Relaxed crystal structures

TaMoN (P4/nmm), relaxed in rev-vdW-DF2:
{"group": "P4/nmm", "origin": 2, "cell": {"a": 3.081, "c": 7.799}, "sites": [["Mo", "2c", 0.25, 0.25, 0.0966], ["Ta", "2c", 0.25, 0.25, 0.665], ["N", "2c", 0.25, 0.25, 0.3757]]}

Hf2Te (P4/nmm), relaxed in rev-vdW-DF2:
{"group": "P4/nmm", "origin": 2, "cell": {"a": 3.795, "c": 9.888}, "sites": [["Hf", "2c", 0.25, 0.25, 0.0622], ["Hf", "2c", 0.25, 0.25, 0.7576], ["Te", "2c", 0.25, 0.25, 0.3706]]}

Nb2Au (P4/nmm), relaxed in rev-vdW-DF2:
{"group": "P4/nmm", "origin": 2, "cell": {"a": 3.369, "c": 9.369}, "sites": [["Nb", "2c", 0.25, 0.25, 0.0845], ["Nb", "2c", 0.25, 0.25, 0.7445], ["Au", "2c", 0.25, 0.25, 0.4154]]}

W2Si (P4/nmm), relaxed in vdW-DF-cx:
{"group": "P4/nmm", "origin": 2, "cell": {"a": 3.179, "c": 8.677}, "sites": [["W", "2c", 0.25, 0.25, 0.0884], ["W", "2c", 0.25, 0.25, 0.727], ["Si", "2c", 0.25, 0.25, 0.4194]]}

W2Ge (P4/nmm), relaxed in rev-vdW-DF2:
{"group": "P4/nmm", "origin": 2, "cell": {"a": 3.228, "c": 8.948}, "sites": [["W", "2c", 0.25, 0.25, 0.0855], ["W", "2c", 0.25, 0.25, 0.738], ["Ge", "2c", 0.25, 0.25, 0.4099]]}

MoGeSi (P4/nmm), relaxed in rev-vdW-DF2:
{"group": "P4/nmm", "origin": 2, "cell": {"a": 3.268, "c": 8.077}, "sites": [["Si", "2c", 0.25, 0.25, 0.0809], ["Mo", "2c", 0.25, 0.25, 0.7589], ["Ge", "2c", 0.25, 0.25, 0.4067]]}

WReGa (P4/nmm), relaxed in vdW-DF-cx:
{"group": "P4/nmm", "origin": 2, "cell": {"a": 3.163, "c": 8.891}, "sites": [["W", "2c", 0.25, 0.25, 0.0891], ["Re", "2c", 0.25, 0.25, 0.7424], ["Ga", "2c", 0.25, 0.25, 0.4194]]}

W2P (P4/nmm), relaxed in vdW-DF-cx:
{"group": "P4/nmm", "origin": 2, "cell": {"a": 3.167, "c": 8.703}, "sites": [["W", "2c", 0.25, 0.25, 0.0823], ["W", "2c", 0.25, 0.25, 0.713], ["P", "2c", 0.25, 0.25, 0.4091]]}

W2C (P4/nmm), relaxed in vdW-DF-cx:
{"group": "P4/nmm", "origin": 2, "cell": {"a": 3.047, "c": 7.849}, "sites": [["W", "2c", 0.25, 0.25, 0.105], ["W", "2c", 0.25, 0.25, 0.6603], ["C", "2c", 0.25, 0.25, 0.378]]}

ReAlSi (P4/nmm), relaxed in vdW-DF-cx:
{"group": "P4/nmm", "origin": 2, "cell": {"a": 3.178, "c": 8.058}, "sites": [["Al", "2c", 0.25, 0.25, 0.0892], ["Re", "2c", 0.25, 0.25, 0.7322], ["Si", "2c", 0.25, 0.25, 0.4151]]}

TiNbAu (P4/nmm), relaxed in rev-vdW-DF2:
{"group": "P4/nmm", "origin": 2, "cell": {"a": 3.326, "c": 9.286}, "sites": [["Nb", "2c", 0.25, 0.25, 0.0814], ["Ti", "2c", 0.25, 0.25, 0.7426], ["Au", "2c", 0.25, 0.25, 0.4093]]}
